Relaxed crystal structures

RbBaNbSe4 (P21/m), relaxed in PBE:
{"group": "P2_1/m", "cell": {"a": 7.523, "b": 7.313, "c": 10.368, "beta": 116.78}, "sites": [["Ba", "2e", 0.3167, 0.25, 0.0493], ["Rb", "2e", 0.7885, 0.25, 0.5687], ["Nb", "2e", 0.8994, 0.25, 0.193], ["Se", "2e", 0.8238, 0.25, 0.941], ["Se", "2e", 0.2537, 0.25, 0.3457], ["Se", "4f", 0.7384, 0.5092, 0.2396]]}

RbBaVS4 (P21/m), relaxed in PBE:
{"group": "P2_1/m", "cell": {"a": 7.081, "b": 6.828, "c": 10.008, "beta": 116.32}, "sites": [["Ba", "2e", 0.31, 0.25, 0.0453], ["Rb", "2e", 0.7831, 0.25, 0.5658], ["V", "2e", 0.8949, 0.25, 0.1959], ["S", "2e", 0.8196, 0.25, 0.9613], ["S", "2e", 0.2308, 0.25, 0.3325], ["S", "4f", 0.748, 0.5007, 0.2409]]}

Ba3V2S8 (R-3m), relaxed in PBE:
{"group": "R-3m", "cell": {"a": 6.431, "c": 33.731}, "sites": [["Ba", "3a", 0, 0, 0], ["Ba", "6c", 0, 0, 0.1374], ["V", "6c", 0, 0, 0.4229], ["S", "6c", 0, 0, 0.3576], ["S", "18h", 0.1579, -0.1579, 0.219]]}

KBaVS4 (P21/m), relaxed in PBE:
{"group": "P2_1/m", "cell": {"a": 7.036, "b": 6.759, "c": 9.86, "beta": 117.52}, "sites": [["Ba", "2e", 0.3129, 0.25, 0.0457], ["K", "2e", 0.7851, 0.25, 0.5619], ["V", "2e", 0.9058, 0.25, 0.2042], ["S", "2e", 0.8183, 0.25, 0.9626], ["S", "2e", 0.2484, 0.25, 0.3429], ["S", "4f", 0.7595, 0.5026, 0.2511]]}

Ba2SiTe4 (P21/m), relaxed in PBE:
{"group": "P2_1/m", "cell": {"a": 7.649, "b": 7.674, "c": 10.26, "beta": 116.6}, "sites": [["Ba", "2e", 0.3274, 0.25, 0.0532], ["Ba", "2e", 0.8017, 0.25, 0.5692], ["Si", "2e", 0.9173, 0.25, 0.2039], ["Te", "2e", 0.8118, 0.25, 0.9326], ["Te", "2e", 0.2805, 0.25, 0.3762], ["Te", "4f", 0.7614, 0.5065, 0.2648]]}

CsBaTaTe4 (P21/m), relaxed in PBE:
{"group": "P2_1/m", "cell": {"a": 7.742, "b": 7.932, "c": 11.121, "beta": 112.97}, "sites": [["Ba", "2e", 0.3153, 0.25, 0.0401], ["Cs", "2e", 0.794, 0.25, 0.5737], ["Ta", "2e", 0.8843, 0.25, 0.1885], ["Te", "2e", 0.819, 0.25, 0.9392], ["Te", "2e", 0.2429, 0.25, 0.3362], ["Te", "4f", 0.7151, 0.5104, 0.2396]]}
